Relaxed point defects in Pt7Au (Fm-3m)

Each is one defect in a periodic cell, named by the atoms that it adds and removes. Nearby atoms may have rearranged, and its site needn't be the most stable one. Unless it was free, the lattice is the bulk crystal's, which may come from another functional.

One interstitial He atom (Au8HePt56), relaxed in r2SCAN with the lattice free:
65
Lattice="-7.9809 -7.9342 0.0002 0.0002 7.9342 -7.9344 15.9624 15.8685 -15.8692" pbc="T T T"
Pt 13.986 19.849 -21.796
Pt 6.005 13.846 -19.864
Au 7.998 15.858 -19.849
Pt 11.934 15.858 -19.812
Pt 13.986 17.872 -19.819
Au 11.968 19.826 -19.842
Pt 6.005 11.868 -17.888
Pt 10.055 15.858 -17.941
Pt 11.99 17.852 -17.867
Pt 7.929 13.95 -17.783
Pt 5.991 9.908 -15.875
Pt 2.074 9.99 -15.874
Pt 3.954 11.862 -15.874
Au 7.998 11.884 -15.875
Pt 11.935 11.921 -15.874
Pt 5.907 13.689 -15.875
Pt 10.055 13.792 -15.874
Pt 8.434 15.858 -15.876
Au 11.975 15.858 -15.875
Pt 7.928 13.951 -13.967
Pt 5.991 7.924 -13.891
Pt 4.008 9.916 -13.882
Pt 7.987 9.897 -13.902
Pt 6.005 11.868 -13.861
Pt 9.959 11.889 -13.867
Pt 11.989 13.866 -13.882
Pt 2.074 7.924 -13.809
Pt -1.976 5.91 -11.884
Pt 1.978 5.917 -11.905
Au 0.017 7.924 -11.9
Pt 3.955 7.924 -11.936
Pt 6.004 9.937 -11.93
Pt 9.959 9.932 -11.91
Au 3.987 11.891 -11.907
Pt 7.997 11.891 -11.907
Pt 5.907 7.924 -10.107
Pt -1.976 3.98 -9.954
Pt 1.978 3.96 -9.948
Pt 3.996 5.94 -9.925
Pt 0.007 5.951 -9.913
Pt 2 7.924 -9.93
Pt 3.996 9.909 -9.925
Pt 7.929 9.833 -9.849
Pt -5.981 1.98 -7.94
Pt -2.075 2.159 -7.941
Au 0.017 3.965 -7.94
Pt -1.99 5.94 -7.94
Pt 2 5.934 -7.94
Pt 0.011 7.924 -7.94
Au 3.968 7.924 -7.939
He 6.355 7.924 -7.936
Pt -0.053 1.897 -6.033
Pt -3.985 1.975 -5.955
Pt 3.996 5.939 -5.955
Pt 0.006 5.951 -5.967
Pt -5.981 -0.01 -5.949
Pt 1.978 3.96 -5.933
Pt -2.076 -0.01 -5.769
Pt -6.004 -2.018 -3.975
Pt 1.978 1.997 -3.97
Pt 0.016 3.957 -3.973
Pt -6.003 -3.98 -2.013
Pt -3.973 -2.003 -1.998
Pt -1.99 -0.01 -1.99
Pt 0.007 1.963 -1.979
